Relaxed structures from a DFT study of an O vacancy holding one H in amorphous In-Ga-Zn oxide (In:Ga:Zn = 2:1:3)

They can include metastable forms and reference structures, such as a clean host or a free molecule. Learned potentials proposed many of the starting structures, and made any amorphous part.

A periodic cell (Ga12HIn24O89Zn36, charge +1), relaxed in r2SCAN:
162
Lattice="12.759 0 0 0 12.759 0 0 0 12.759" pbc="T T T"
O 9.976 3.61 0.026
O 3.229 2.136 0.127
Zn 4.645 3.461 0.098
O 7.289 4.651 0.205
Zn 9.259 0.235 0.386
O 5.628 0.526 0.457
Zn 10.511 5.509 0.504
Zn 1.309 11.63 0.586
O 3.374 4.88 0.694
Ga 12.093 9.269 0.654
Zn 11.573 2.658 0.753
Ga 8.345 3.3 0.819
O 10.876 10.646 0.929
Zn 6.526 11.547 0.897
In 1.235 4.97 1.07
O 6.021 7.071 1.222
O 0.961 9.838 1.16
O 5.298 10.038 1.267
Zn 1.781 1.92 1.442
O 11.46 7.763 1.438
Zn 2.229 8.486 1.365
O 11.992 4.623 1.506
Zn 6.326 5.262 1.795
Zn 9.528 7.988 1.766
O 5.401 3.445 1.95
O 9.239 6.084 1.886
O 1.169 0.191 1.952
O 1.561 6.778 2.185
O 9.111 12.501 2.236
In 5.815 1.395 2.386
Zn 5.512 8.452 2.383
O 8.102 2.53 2.486
Zn 4.29 10.932 2.585
Ga 10.134 11.04 2.589
O 11.439 2.032 2.697
O 1.622 3.563 2.676
O 5.898 12.043 2.878
O 3.704 1.464 2.979
Zn 12.479 7.366 2.982
O 3.488 8.578 2.97
O 9.337 9.44 3.026
Zn 9.65 1.373 3.079
In 3.658 3.638 3.095
Zn 12.607 0.525 3.302
Ga 2.897 6.855 3.439
In 11.732 4.066 3.503
Ga 8.835 5.762 3.591
O 7.088 5.129 3.686
O 4.183 5.617 3.74
O 2.889 11.227 3.737
O 11.336 11.703 3.898
O 0.247 8.971 3.985
Ga 2.847 0.282 4.096
O 6.408 8.276 4.129
O 12.223 5.981 4.238
O 6.351 1.53 4.473
O 9.682 4.331 4.498
In 7.858 3.078 4.607
Zn 5.911 6.376 4.556
In 2.171 9.48 4.703
O 1.27 0.972 4.792
H 5.972 8.904 4.775
O 9.157 7.005 4.887
Ga 12.038 10.199 4.908
In 6.227 12.178 4.919
In 8.662 9.016 4.963
O 9.378 1.477 5.063
O 8.081 11.239 5.094
O 2.328 7.2 5.156
O 12.29 3.321 5.312
O 3.526 3.408 5.307
O 4.089 0.186 5.565
In 1.487 3.044 5.669
In 9.819 12.187 5.728
O 0.71 10.892 5.847
Zn 3.502 5.458 5.947
O 10.494 9.983 5.875
Zn 10.918 2.227 6.037
In 0.484 6.432 5.967
O 5.476 9.941 5.995
In 5.057 2.121 6.078
Zn 10.006 5.716 6.061
O 6.646 3.487 6.268
O 5.154 6.405 6.368
Zn 0.702 0.039 6.492
O 11.502 0.356 6.631
O 2.924 9.496 6.703
Zn 4.59 8.32 6.796
O 1.83 4.997 6.86
O 0.017 8.264 7.029
In 4.01 11.316 7.024
In 7.387 10.374 7.128
O 6.185 12.234 7.078
Zn 6.592 5.149 7.17
O 11.524 5.818 7.163
O 1.012 2.1 7.464
O 8.546 5.474 7.533
In 1.026 9.968 7.767
O 9.284 11.594 7.832
O 10.72 2.785 7.906
Zn 10.391 9.918 7.912
O 2.132 12.18 7.901
O 4.601 1.813 8.127
Ga 11.778 7.27 8.24
Zn 9.378 3.978 8.47
Zn 8.493 7.053 8.626
In 10.942 0.075 8.666
In 2.551 1.422 8.669
Ga 12.409 2.752 8.655
O 5.233 8.141 8.651
O 11.968 10.85 8.686
Zn 5.638 0.22 8.754
O 10.185 8.099 8.775
Zn 1.829 5.014 8.925
O 5.8 4.966 8.951
O 7.265 10.142 9.191
O 4.372 11.077 9.161
Ga 4.887 6.534 9.44
Zn 4.738 3.343 9.47
O 0.228 6.854 9.509
O 12.461 1.174 9.619
O 0.228 4.112 9.649
Ga 5.544 9.712 9.643
O 2.812 3.355 9.687
O 1.723 9.622 9.705
O 3.084 6.31 9.774
O 9.483 0.686 10.018
O 8.715 3.539 10.178
In 8.285 11.703 10.196
O 6.552 0.098 10.312
In 2.381 11.464 10.332
O 7.998 6.826 10.464
O 2.856 0.707 10.575
O 9.906 10.272 10.706
Zn 11.895 10.643 10.663
Zn 12.346 5.444 10.818
In 7.134 4.772 10.867
In 1.206 8.005 10.915
In 10.049 8.001 10.994
Ga 9.522 2.175 11.22
O 5.638 3.171 11.188
O 5.422 6.288 11.243
Zn 2.091 2.627 11.342
O 5.69 9.253 11.388
Zn 12.544 0.856 11.548
O 10.746 6.146 11.488
O 0.47 11.793 11.504
Zn 6.436 1.416 11.627
O 12.102 8.87 11.574
In 3.403 6.201 11.915
O 1.181 6.005 11.972
In 6.835 7.673 12.151
O 10.777 1.155 12.334
O 2.896 8.226 12.291
Zn 3.858 0.398 12.388
Zn 4.178 9.742 12.433
O 3.135 11.36 12.378
O 8.016 11.616 12.445
O 8.13 1.786 12.468
O 0.567 2.462 12.55
Zn 9.307 10.257 12.603
O 8.767 8.396 12.713

A periodic cell (Ga12HIn24O89Zn36, charge +1), relaxed in HSE06:
162
Lattice="12.759 0 0 0 12.759 0 0 0 12.759" pbc="T T T"
O 9.979 3.608 0.037
O 3.235 2.116 0.116
Zn 4.63 3.462 0.1
O 7.288 4.627 0.208
Zn 9.26 0.225 0.389
O 5.627 0.53 0.464
Zn 10.507 5.503 0.512
O 3.357 4.89 0.628
Zn 1.302 11.624 0.57
Zn 11.58 2.662 0.749
Ga 12.069 9.285 0.684
Ga 8.355 3.291 0.824
Zn 6.524 11.557 0.906
O 10.836 10.639 0.956
In 1.244 4.993 1.065
O 0.95 9.835 1.147
O 6.045 7.075 1.21
O 5.287 10.051 1.274
Zn 1.775 1.923 1.419
Zn 2.217 8.485 1.359
O 12.011 4.628 1.509
O 11.447 7.786 1.474
Zn 6.342 5.261 1.792
Zn 9.512 7.998 1.777
O 1.157 0.196 1.925
O 9.236 6.09 1.894
O 5.374 3.446 1.96
O 1.564 6.782 2.186
O 9.111 12.51 2.24
In 5.775 1.396 2.386
Zn 5.51 8.448 2.366
O 8.115 2.549 2.494
O 1.647 3.571 2.628
Zn 4.303 10.931 2.622
Ga 10.099 11.039 2.618
O 11.44 2.043 2.695
O 5.891 12.06 2.898
O 3.697 1.46 2.999
Zn 12.485 7.374 3
O 3.476 8.582 2.963
Zn 9.653 1.377 3.09
In 3.648 3.627 3.112
O 9.311 9.44 3.06
Zn 12.614 0.529 3.288
Ga 2.887 6.87 3.444
In 11.733 4.071 3.498
Ga 8.833 5.762 3.594
O 7.087 5.134 3.689
O 4.145 5.608 3.756
O 2.893 11.228 3.769
O 11.332 11.707 3.894
O 0.252 8.99 3.994
Ga 2.863 0.282 4.13
O 6.366 8.257 4.12
O 12.261 5.966 4.238
O 6.339 1.556 4.457
O 9.683 4.333 4.493
In 7.861 3.081 4.597
Zn 5.894 6.372 4.557
In 2.163 9.487 4.715
O 1.282 0.971 4.801
H 5.958 8.889 4.771
O 9.176 7.003 4.876
Ga 12.042 10.224 4.906
In 6.276 12.225 4.92
In 8.689 9.009 5.015
O 9.373 1.487 5.071
O 8.103 11.291 5.075
O 2.319 7.216 5.156
O 12.305 3.3 5.282
O 3.512 3.384 5.31
O 4.111 0.191 5.579
In 1.481 3.037 5.691
In 9.815 12.197 5.753
Zn 3.494 5.456 5.923
O 10.514 9.999 5.881
O 0.707 10.893 5.861
Zn 10.918 2.235 6.037
In 0.485 6.44 5.97
O 5.457 9.914 6.012
In 5.058 2.127 6.07
Zn 9.999 5.713 6.066
O 6.651 3.475 6.252
O 5.151 6.38 6.376
Zn 0.701 0.037 6.496
O 11.497 0.363 6.639
O 2.911 9.501 6.704
O 1.824 4.994 6.836
Zn 4.587 8.307 6.809
O 0.036 8.263 7.039
In 4.028 11.298 7.009
In 7.382 10.328 7.095
O 6.198 12.203 7.057
Zn 6.593 5.124 7.177
O 11.528 5.851 7.152
O 1.027 2.102 7.481
O 8.548 5.463 7.544
In 1.028 9.966 7.768
O 9.297 11.608 7.837
O 10.736 2.819 7.895
Zn 10.387 9.927 7.916
O 2.153 12.185 7.887
O 4.621 1.805 8.112
Ga 11.785 7.285 8.243
Zn 9.367 3.957 8.49
In 2.583 1.406 8.647
In 10.94 0.069 8.664
Zn 5.665 0.2 8.729
Ga 12.413 2.757 8.657
Zn 8.521 7.025 8.652
O 5.238 8.127 8.661
O 11.972 10.854 8.688
O 10.189 8.095 8.793
Zn 1.856 4.978 8.906
O 5.819 4.952 8.964
O 4.373 11.063 9.145
O 7.253 10.17 9.164
Ga 4.906 6.518 9.441
Zn 4.751 3.326 9.474
O 0.207 6.909 9.539
O 12.426 1.186 9.615
O 0.226 4.141 9.618
Ga 5.551 9.708 9.632
O 2.821 3.323 9.669
O 3.107 6.27 9.75
O 1.703 9.636 9.711
O 9.488 0.673 10.02
O 8.708 3.526 10.196
In 8.284 11.701 10.184
O 6.572 0.113 10.294
In 2.376 11.465 10.324
O 2.853 0.694 10.549
O 7.99 6.797 10.476
O 9.894 10.266 10.704
Zn 11.889 10.643 10.661
Zn 12.363 5.466 10.812
In 7.129 4.757 10.883
In 1.173 8.044 10.945
In 10.063 8.001 11.009
Ga 9.516 2.158 11.224
O 5.641 3.164 11.194
O 5.416 6.286 11.246
Zn 2.103 2.596 11.331
O 5.697 9.243 11.376
Zn 12.529 0.859 11.54
O 10.754 6.157 11.497
O 0.465 11.8 11.492
Zn 6.45 1.41 11.629
O 12.082 8.888 11.605
In 3.384 6.219 11.876
O 1.173 6.042 11.978
In 6.835 7.666 12.137
O 10.769 1.158 12.332
O 2.888 8.233 12.279
O 3.134 11.352 12.35
Zn 3.862 0.383 12.376
Zn 4.191 9.741 12.427
O 8.01 11.614 12.441
O 8.136 1.782 12.478
O 0.565 2.458 12.526
Zn 9.291 10.25 12.594
O 8.763 8.388 12.703

A periodic cell (Ga12HIn24O89Zn36, charge +1), relaxed in r2SCAN:
162
Lattice="12.759 0 0 0 12.759 0 0 0 12.759" pbc="T T T"
O 9.96 3.629 0.012
Zn 4.654 3.454 0.131
O 3.246 2.11 0.152
O 7.227 4.609 0.207
Zn 9.27 0.267 0.441
O 5.641 0.496 0.459
Zn 10.525 5.5 0.531
O 3.382 4.876 0.65
Ga 12.171 9.282 0.616
Zn 1.339 11.626 0.617
Zn 11.572 2.68 0.735
Ga 8.338 3.31 0.817
O 10.989 10.707 0.877
Zn 6.508 11.509 0.916
In 1.262 4.968 1.064
O 6.003 7.06 1.189
O 1.028 9.825 1.179
O 5.337 9.966 1.228
Zn 2.315 8.471 1.31
O 11.484 7.814 1.417
Zn 1.808 1.915 1.481
O 12.017 4.603 1.496
Zn 9.555 7.966 1.69
Zn 6.309 5.263 1.809
O 9.254 6.089 1.901
O 1.193 0.176 1.995
O 5.391 3.422 1.987
O 1.617 6.789 2.142
O 9.173 12.512 2.28
In 5.767 1.346 2.384
Zn 5.688 8.451 2.434
O 8.14 2.557 2.489
Ga 10.247 11.068 2.53
Zn 4.26 10.771 2.559
O 11.46 2.03 2.686
O 1.662 3.566 2.682
O 9.3 9.521 2.826
Zn 12.521 7.347 2.917
O 3.546 8.584 2.937
O 5.849 11.956 2.866
O 3.677 1.427 2.97
Zn 9.665 1.422 3.08
In 3.685 3.605 3.183
Zn 12.618 0.554 3.33
Ga 2.948 6.865 3.41
In 11.72 4.064 3.506
Ga 8.816 5.803 3.61
O 7.085 5.138 3.681
O 2.877 11.179 3.712
O 4.19 5.606 3.795
O 11.341 11.65 3.943
O 0.197 8.936 3.984
Ga 2.809 0.233 4.053
O 6.543 8.281 4.129
O 12.31 5.951 4.152
O 6.348 1.464 4.418
O 9.67 4.357 4.486
In 7.812 3.084 4.58
Zn 5.968 6.469 4.555
In 8.456 9.043 4.641
In 2.128 9.458 4.672
O 1.263 0.947 4.793
O 9.154 7.102 4.872
In 6.109 12.106 4.894
Ga 11.973 10.082 4.976
O 9.369 1.44 5.053
O 2.32 7.256 5.098
O 7.999 11.1 5.212
O 12.282 3.274 5.3
O 3.552 3.333 5.351
O 4.043 0.117 5.549
In 9.847 12.147 5.619
In 1.495 3.061 5.663
O 10.348 9.883 5.824
Zn 3.555 5.455 5.932
In 0.507 6.473 5.894
O 0.655 10.854 5.855
Zn 10.892 2.214 6.048
In 5.126 1.992 6.146
Zn 9.93 5.72 6.067
O 6.564 3.489 6.188
O 5.583 10.265 6.32
O 5.166 6.477 6.352
Zn 0.672 0.023 6.469
O 11.494 0.329 6.595
O 2.966 9.506 6.633
Zn 4.741 8.436 6.705
O 1.854 5.026 6.811
O 6.296 0.086 7.012
O 11.558 5.873 7.006
O 12.746 8.308 6.998
Zn 6.574 5.134 7.133
In 3.865 11.363 7.065
In 7.346 11.052 7.297
O 0.989 2.112 7.445
O 8.479 5.394 7.384
O 9.34 11.623 7.727
In 1.014 9.966 7.769
O 10.701 2.664 7.949
Zn 10.409 9.905 7.878
O 2.048 12.177 7.936
O 4.475 1.837 8.173
Ga 11.769 7.244 8.191
In 10.934 0.13 8.633
Ga 12.406 2.748 8.649
Zn 9.596 4.071 8.644
O 5.222 8.189 8.611
In 2.448 1.451 8.729
O 11.943 10.877 8.681
Zn 5.519 0.305 8.84
O 10.211 8.123 8.761
O 5.748 4.967 8.911
Zn 1.79 5.061 8.893
Zn 8.917 6.527 8.869
O 7.322 10.205 9.141
O 4.439 11.159 9.13
H 10.298 5.473 9.253
Ga 4.884 6.568 9.377
O 0.249 6.851 9.445
Zn 4.665 3.389 9.465
O 12.512 1.163 9.619
O 0.184 4.148 9.597
Ga 5.586 9.732 9.577
O 2.746 3.392 9.738
O 3.074 6.347 9.721
O 1.776 9.63 9.672
O 9.495 0.605 10.048
O 8.593 3.405 10.158
O 6.545 0.079 10.334
In 2.36 11.468 10.366
In 8.271 11.682 10.366
O 8.002 6.725 10.534
O 2.886 0.692 10.585
Zn 11.893 10.682 10.654
Zn 12.307 5.467 10.777
O 9.911 10.279 10.753
In 7.087 4.728 10.858
In 1.239 7.985 10.857
In 10.089 8.049 10.988
Ga 9.479 2.14 11.211
O 5.585 3.152 11.18
O 5.405 6.304 11.189
O 5.769 9.297 11.327
Zn 2.109 2.658 11.4
O 12.167 8.909 11.535
O 0.482 11.8 11.53
Zn 12.544 0.862 11.556
Zn 6.424 1.431 11.632
O 10.839 6.264 11.605
O 1.189 5.995 11.938
In 3.401 6.176 11.858
In 6.833 7.65 12.124
O 2.931 8.222 12.226
O 10.769 1.172 12.328
Zn 3.866 0.378 12.399
Zn 4.234 9.713 12.381
O 3.162 11.331 12.382
O 8.119 1.763 12.498
O 8.05 11.601 12.534
O 0.578 2.439 12.575
O 8.763 8.409 12.676
Zn 9.354 10.244 12.68

A periodic cell (Ga12HIn24O89Zn36, charge +1), relaxed in HSE06:
162
Lattice="12.759 0 0 0 12.759 0 0 0 12.759" pbc="T T T"
O 9.97 3.63 0.027
O 3.255 2.091 0.138
Zn 4.645 3.454 0.137
O 7.223 4.578 0.21
Zn 9.269 0.264 0.443
O 5.636 0.498 0.475
Zn 10.531 5.493 0.534
O 3.37 4.881 0.591
Ga 12.161 9.292 0.634
Zn 1.33 11.62 0.606
Zn 11.581 2.686 0.732
Ga 8.355 3.303 0.821
O 10.972 10.703 0.889
Zn 6.498 11.513 0.929
In 1.275 4.987 1.061
O 6.046 7.06 1.172
O 1.026 9.82 1.17
O 5.318 9.979 1.229
Zn 2.31 8.464 1.303
O 11.482 7.833 1.44
Zn 1.812 1.916 1.462
O 12.039 4.612 1.505
Zn 9.549 7.966 1.676
Zn 6.328 5.257 1.803
O 9.262 6.091 1.911
O 1.175 0.183 1.966
O 5.367 3.411 2.004
O 1.623 6.79 2.147
O 9.183 12.521 2.282
In 5.708 1.333 2.395
Zn 5.696 8.445 2.405
O 8.176 2.587 2.502
Ga 10.232 11.069 2.538
O 1.692 3.574 2.641
Zn 4.257 10.749 2.6
O 11.467 2.045 2.685
O 9.276 9.527 2.815
Zn 12.53 7.352 2.93
O 3.545 8.586 2.93
O 5.828 11.954 2.896
O 3.657 1.421 2.997
Zn 9.676 1.427 3.088
In 3.679 3.6 3.204
Zn 12.64 0.578 3.323
Ga 2.941 6.883 3.42
In 11.719 4.074 3.506
Ga 8.814 5.801 3.611
O 7.083 5.146 3.679
O 2.869 11.177 3.75
O 4.159 5.605 3.813
O 0.192 8.954 3.989
O 11.321 11.644 3.952
Ga 2.824 0.226 4.098
O 6.537 8.29 4.114
O 12.328 5.945 4.159
O 6.342 1.469 4.404
O 9.671 4.365 4.49
In 7.813 3.082 4.565
Zn 5.969 6.479 4.555
In 8.443 9.044 4.622
In 2.106 9.465 4.69
O 1.273 0.937 4.811
O 9.127 7.109 4.868
In 6.13 12.119 4.907
Ga 11.961 10.09 4.978
O 9.368 1.434 5.056
O 2.298 7.279 5.095
O 8.001 11.092 5.214
O 12.3 3.249 5.269
O 3.543 3.31 5.357
O 4.067 0.111 5.575
In 9.844 12.148 5.62
In 1.493 3.056 5.69
O 10.342 9.873 5.819
Zn 3.557 5.457 5.917
In 0.504 6.475 5.899
O 0.638 10.842 5.876
Zn 10.895 2.217 6.048
In 5.143 1.993 6.143
Zn 9.913 5.738 6.072
O 6.572 3.485 6.166
O 5.171 6.473 6.35
O 5.591 10.276 6.333
Zn 0.662 0.014 6.48
O 11.483 0.327 6.603
O 2.962 9.509 6.635
Zn 4.748 8.438 6.719
O 1.851 5.027 6.788
O 6.343 0.099 6.998
O 11.552 5.894 6.997
O 12.755 8.298 7.014
Zn 6.583 5.115 7.143
In 3.862 11.347 7.066
In 7.353 11.057 7.293
O 8.483 5.399 7.403
O 1.002 2.113 7.465
O 9.342 11.619 7.703
In 1.007 9.954 7.774
O 10.714 2.687 7.939
Zn 10.414 9.902 7.867
O 2.06 12.18 7.929
O 4.5 1.83 8.161
Ga 11.769 7.239 8.202
In 10.916 0.123 8.626
Zn 9.59 4.069 8.644
O 5.232 8.183 8.618
In 2.486 1.445 8.702
Ga 12.407 2.744 8.658
O 11.938 10.879 8.68
Zn 5.55 0.292 8.824
O 10.219 8.126 8.781
Zn 1.807 5.038 8.884
O 5.755 4.959 8.915
Zn 8.923 6.534 8.89
O 7.323 10.227 9.136
O 4.459 11.16 9.108
H 10.315 5.485 9.26
Ga 4.899 6.559 9.379
Zn 4.676 3.381 9.47
O 0.243 6.882 9.464
O 12.463 1.162 9.613
O 0.185 4.159 9.58
Ga 5.595 9.733 9.568
O 2.754 3.368 9.719
O 3.09 6.323 9.699
O 1.76 9.645 9.675
O 9.482 0.585 10.039
O 8.604 3.403 10.171
O 6.547 0.082 10.341
In 2.325 11.479 10.364
In 8.259 11.679 10.385
O 7.975 6.685 10.54
O 2.867 0.686 10.56
Zn 11.88 10.686 10.652
Zn 12.321 5.481 10.774
O 9.902 10.279 10.758
In 7.088 4.712 10.871
In 1.22 8.009 10.873
In 10.12 8.059 10.998
Ga 9.472 2.121 11.204
O 5.591 3.148 11.184
O 5.392 6.303 11.189
O 5.773 9.287 11.314
Zn 2.118 2.632 11.388
Zn 12.529 0.869 11.547
O 0.469 11.806 11.524
Zn 6.434 1.43 11.644
O 10.846 6.277 11.61
O 12.162 8.923 11.553
In 3.386 6.19 11.825
O 1.186 6.023 11.944
In 6.835 7.642 12.1
O 2.923 8.226 12.213
O 10.756 1.177 12.316
O 3.155 11.328 12.348
Zn 3.872 0.364 12.379
Zn 4.239 9.715 12.368
O 8.127 1.762 12.504
O 8.045 11.596 12.543
O 0.577 2.434 12.554
O 8.767 8.398 12.652
Zn 9.343 10.235 12.679
